Relaxed surfaces of In2Bi (P63/mmc)

Miller indices refer to the conventional cell with roughly a = 5.5 Å, c = 6.5 Å. A slab's termination, or an adsorbate's site, needn't be the most stable one. Unless it was free, the lattice is the bulk crystal's, which may come from another functional.

A (11-20) slab (10 Bi and 20 In atoms), relaxed in r2SCAN+rVV10:
30
Lattice="6.492 0 0 0 9.5158 0 0 0 25.4479" pbc="T T F"
In 0 0 7.23
In 3.246 0 7.23
In 1.623 3.058 7.281
Bi 4.869 3.187 7.284
Bi 1.623 6.329 7.284
In 4.869 6.458 7.281
In 4.869 1.644 9.926
In 0 4.758 9.859
In 3.246 4.758 9.859
In 1.623 7.871 9.926
Bi 1.623 1.469 10.043
Bi 4.869 8.047 10.043
In 0 0 12.724
In 3.246 0 12.724
Bi 4.869 3.074 12.724
In 1.623 3.285 12.724
In 4.869 6.231 12.724
Bi 1.623 6.442 12.724
Bi 1.623 1.469 15.405
Bi 4.869 8.047 15.405
In 4.869 1.644 15.522
In 1.623 7.871 15.522
In 0 4.758 15.589
In 3.246 4.758 15.589
In 0 0 18.218
In 3.246 0 18.218
In 1.623 3.058 18.166
Bi 4.869 3.187 18.163
Bi 1.623 6.329 18.163
In 4.869 6.458 18.166

A (0001) slab (8 Bi and 16 In atoms), relaxed in r2SCAN+rVV10 with the first 10 atoms held:
24
Lattice="5.4939 0 0 0 9.5158 0 0 0 27.444" pbc="T T F"
In 2.747 1.586 12.099
Bi 0 3.172 12.099
In 0 6.344 12.099
Bi 2.747 7.93 12.099
In 0 0 13.722
In 2.747 4.758 13.722
Bi 2.747 1.586 15.345
In 0 3.172 15.345
Bi 0 6.344 15.345
In 2.747 7.93 15.345
In 0 9.509 7.484
Bi 2.747 1.488 8.804
Bi 0 6.385 8.76
In 0 3.197 8.965
In 2.747 7.851 9.011
In 2.747 4.764 10.304
In 0 9.471 10.619
In 2.747 4.803 16.825
In 0 9.509 17.14
In 0 6.423 18.433
In 2.747 1.561 18.479
Bi 0 3.27 18.64
Bi 2.747 7.888 18.684
In 2.747 4.765 19.96

A (10-12) slab (10 Bi and 20 In atoms), relaxed in r2SCAN+rVV10:
30
Lattice="5.4939 0 0 0 11.5194 0 0 0 26.0795" pbc="T T F"
Bi 0 6.64 7.014
In 2.747 1.325 7.075
In 2.747 9.473 7.637
In 0 3.466 7.682
In 2.747 6.049 8.282
Bi 0 11.394 8.485
In 0 8.49 9.44
Bi 2.747 3.224 9.646
In 0 5.296 10.354
In 2.747 11.296 10.425
Bi 2.747 7.889 10.822
In 0 1.993 10.931
In 2.747 5.047 12.367
Bi 0 10.756 12.624
In 2.747 1.558 13.04
In 0 7.317 13.04
Bi 0 3.879 13.455
In 2.747 9.588 13.712
In 0 1.122 15.149
Bi 2.747 6.746 15.257
In 2.747 3.339 15.655
In 0 9.339 15.725
Bi 2.747 11.411 16.434
In 0 6.145 16.639
Bi 0 3.241 17.595
In 2.747 8.586 17.798
In 2.747 5.161 18.442
In 0 11.169 18.397
In 2.747 1.791 19.005
Bi 0 7.995 19.065
